Relaxed structures from a DFT study of Mo at the (21-31) twin boundary in hcp Ru

They can include metastable forms and reference structures, such as a clean host or a free molecule. Learned potentials proposed many of the starting structures, and made any amorphous part.

A bicrystal and its third vector (MoRu167), relaxed in r2SCAN:
168
Lattice="8.6692 6.1701 0.0009 -6.474 6.1701 0.0063 -0.0088 0.016 24.8814" pbc="T T T"
Ru -2.413 6.278 0.58
Ru 2.635 6.277 0.573
Ru 7.682 6.276 0.572
Ru -1.915 2.559 0.913
Ru 3.132 2.561 0.915
Ru 1.707 8.73 0.915
Ru -0.532 4.717 1.591
Ru 4.517 4.718 1.586
Ru 3.09 10.888 1.592
Ru 0.554 2.305 1.69
Ru -0.873 8.476 1.689
Ru 4.176 8.475 1.69
Ru -3.014 4.411 2.403
Ru 2.034 4.412 2.405
Ru 0.608 10.581 2.406
Ru -4.113 6.792 2.519
Ru 0.935 6.793 2.513
Ru 5.983 6.792 2.514
Ru -0.156 0.362 3.263
Ru -1.584 6.532 3.268
Ru 3.465 6.532 3.263
Ru -1.243 2.756 3.477
Ru 3.805 2.756 3.479
Ru 2.379 8.926 3.48
Ru 1.276 2.462 4.163
Ru -0.149 8.633 4.164
Ru 4.898 8.632 4.164
Ru -4.862 4.867 4.259
Ru 0.185 4.867 4.258
Ru 5.234 4.867 4.255
Ru -2.339 4.575 4.993
Ru 2.71 4.576 4.995
Ru 1.284 10.746 4.996
Ru -3.403 6.973 5.145
Ru 1.646 6.972 5.139
Ru 6.692 6.972 5.139
Ru 0.545 0.511 5.86
Ru -0.88 6.682 5.859
Ru 4.167 6.682 5.862
Ru -0.532 2.931 6.022
Ru -1.957 9.102 6.025
Ru 3.089 9.102 6.025
Ru 2 2.619 6.738
Ru 0.573 8.79 6.738
Ru 5.62 8.789 6.738
Ru -4.133 5.037 6.881
Ru 0.918 5.037 6.879
Ru 5.965 5.038 6.877
Ru -1.609 4.754 7.631
Ru 3.444 4.754 7.637
Ru 2.013 10.924 7.642
Ru -2.664 7.147 7.767
Ru 2.387 7.148 7.763
Ru 7.436 7.146 7.763
Ru -0.149 6.848 8.471
Ru -5.194 6.851 8.485
Ru 4.903 6.852 8.481
Ru 0.192 3.099 8.596
Ru -1.232 9.269 8.603
Ru 3.816 9.269 8.601
Ru -2.307 2.801 9.283
Ru 2.745 2.799 9.285
Ru 1.32 8.977 9.288
Ru -3.445 5.185 9.533
Ru 1.613 5.177 9.521
Ru 6.652 5.182 9.537
Ru -0.921 4.901 10.24
Ru 4.123 4.896 10.263
Ru 2.695 11.067 10.27
Ru -0.536 1.119 10.361
Ru -1.963 7.286 10.374
Ru 3.098 7.287 10.368
Ru 0.591 7.048 11.001
Ru -4.478 7.063 11.037
Ru 5.634 7.062 11.038
Ru 0.936 3.232 11.085
Ru -0.495 9.384 11.104
Ru 4.556 9.388 11.102
Ru -1.653 2.941 11.859
Ru 3.373 2.921 11.878
Ru 1.953 9.092 11.87
Ru -2.803 5.444 12.2
Ru 2.261 5.448 12.197
Ru 7.307 5.456 12.204
Ru -5.495 6.108 13.012
Mo -0.491 6.116 13.005
Ru 4.601 6.104 13.008
Ru 0.49 3.631 13.353
Ru -0.951 9.814 13.355
Ru 4.092 9.814 13.355
Ru -0.914 1.483 14.036
Ru 2.705 7.648 14.031
Ru -1.991 3.892 14.127
Ru 3.049 3.91 14.134
Ru -2.342 7.669 14.069
Ru 1.628 10.066 14.134
Ru 1.569 1.79 14.862
Ru 0.152 7.984 14.873
Ru 5.188 7.962 14.852
Ru -3.798 5.581 14.954
Ru 1.246 5.581 14.971
Ru 6.293 5.579 14.956
Ru -1.288 5.84 15.72
Ru 3.767 5.848 15.705
Ru 2.336 12.012 15.711
Ru -0.2 3.454 15.92
Ru -1.627 9.623 15.922
Ru 3.423 9.618 15.925
Ru -2.718 3.744 16.606
Ru 2.33 3.74 16.61
Ru 0.906 9.917 16.618
Ru -3.06 7.512 16.72
Ru 1.997 7.51 16.708
Ru 7.041 7.509 16.705
Ru 0.892 1.632 17.444
Ru -0.529 7.799 17.445
Ru 4.52 7.802 17.446
Ru -4.512 5.404 17.582
Ru 0.536 5.402 17.587
Ru 5.583 5.408 17.583
Ru -1.988 5.696 18.31
Ru 3.062 5.694 18.308
Ru 1.634 11.864 18.305
Ru -0.909 3.276 18.47
Ru 4.14 3.275 18.471
Ru 2.714 9.446 18.474
Ru -3.44 3.587 19.184
Ru 1.608 3.588 19.186
Ru 0.182 9.759 19.187
Ru -3.785 7.339 19.338
Ru 1.264 7.339 19.33
Ru 6.312 7.338 19.33
Ru 0.166 1.453 20.087
Ru -1.261 7.623 20.086
Ru 3.787 7.622 20.084
Ru -5.256 5.231 20.207
Ru -0.208 5.231 20.212
Ru 4.841 5.23 20.205
Ru -2.722 5.524 20.927
Ru 2.326 5.525 20.929
Ru 7.374 5.525 20.923
Ru -1.635 3.109 21.045
Ru 3.413 3.108 21.046
Ru 1.988 9.278 21.047
Ru 0.863 3.404 21.732
Ru -0.563 9.575 21.733
Ru 4.486 9.576 21.731
Ru -4.473 7.194 21.99
Ru 0.575 7.194 21.983
Ru 5.622 7.195 21.982
Ru -0.516 1.31 22.709
Ru -1.942 7.48 22.716
Ru 3.106 7.48 22.711
Ru -0.905 5.092 22.811
Ru 4.143 5.093 22.805
Ru 2.718 11.263 22.812
Ru -2.378 2.986 23.537
Ru 2.67 2.986 23.539
Ru -3.447 5.319 23.481
Ru 1.601 5.32 23.48
Ru 6.648 5.32 23.473
Ru 1.244 9.157 23.54
Ru 0.219 3.284 24.308
Ru -1.209 9.454 24.308
Ru 3.839 9.453 24.307
Ru -5.122 6.928 24.667
Ru -0.074 6.927 24.66
Ru 4.974 6.927 24.661
